Relaxed surfaces of WLi2O4 (Fd-3m)

Miller indices refer to the conventional cell with roughly a = 8.4 Å. A slab's termination, or an adsorbate's site, needn't be the most stable one. Unless it was free, the lattice is the bulk crystal's, which may come from another functional.

A (111) slab (24 Li, 48 O and 12 W atoms), relaxed in r2SCAN with the first 34 atoms held:
84
Lattice="5.97 0 0 0 10.3404 0 0 0 29.3636" pbc="T T F"
Li 0 1.723 12.245
Li 2.985 1.723 12.245
Li 4.478 4.309 12.245
Li 0 6.894 12.245
Li 2.985 6.894 12.245
Li 1.493 9.479 12.245
O 1.493 2.627 13.478
O 4.478 2.585 13.507
O 0.036 5.149 13.478
O 2.949 5.149 13.478
O 1.493 7.755 13.507
O 4.478 7.797 13.478
O 3.021 10.32 13.478
O 5.934 10.32 13.478
W 1.493 4.309 14.072
W 4.478 9.479 14.072
Li 1.493 0.862 14.682
Li 4.478 6.032 14.682
W 4.478 2.585 15.291
W 1.493 7.755 15.291
O 3.021 1.744 15.886
O 5.934 1.744 15.886
O 1.493 4.309 15.856
O 4.478 4.267 15.886
O 0.036 6.914 15.886
O 2.949 6.914 15.886
O 1.493 9.437 15.886
O 4.478 9.479 15.856
Li 0 0 17.119
Li 2.985 0 17.119
Li 1.493 2.585 17.119
Li 0 5.17 17.119
Li 2.985 5.17 17.119
Li 4.478 7.755 17.119
Li 0.086 3.373 7.898
Li 1.597 6.014 7.859
Li 3.091 8.77 7.851
O 3.147 6.912 8.213
O 4.594 4.415 8.39
O 0.089 6.863 8.477
O 0.012 1.698 8.57
O 2.861 1.691 8.618
O 1.551 9.495 8.558
O 1.51 4.354 8.662
O 4.515 9.425 8.785
W 4.556 6.075 8.984
W 1.451 0.831 9.183
Li 4.35 2.369 9.678
Li 1.331 7.942 9.836
W 1.547 4.321 10.454
W 4.466 9.465 10.53
O 4.46 6.065 10.762
O 1.462 0.84 10.979
O 0.088 3.495 11.032
O 3.01 3.476 11.023
O 1.524 6.012 11.014
O 2.98 8.61 11.046
O 4.461 0.837 11.057
O 5.941 8.612 11.095
O 4.461 0.887 18.307
O 2.98 3.454 18.317
O 5.941 3.452 18.268
O 1.524 6.051 18.35
O 0.088 8.569 18.332
O 3.01 8.588 18.341
O 1.462 0.884 18.385
O 4.46 5.999 18.601
W 4.466 2.599 18.833
W 1.547 7.743 18.91
Li 1.331 4.122 19.527
Li 4.35 9.695 19.686
W 1.451 0.892 20.181
W 4.556 5.989 20.38
O 4.515 2.639 20.579
O 2.861 0.032 20.746
O 1.51 7.71 20.701
O 0.012 0.025 20.793
O 1.551 2.569 20.805
O 0.089 5.201 20.887
O 4.594 7.649 20.973
O 3.147 5.152 21.15
Li 3.091 3.293 21.513
Li 1.597 6.05 21.504
Li 0.086 8.691 21.465
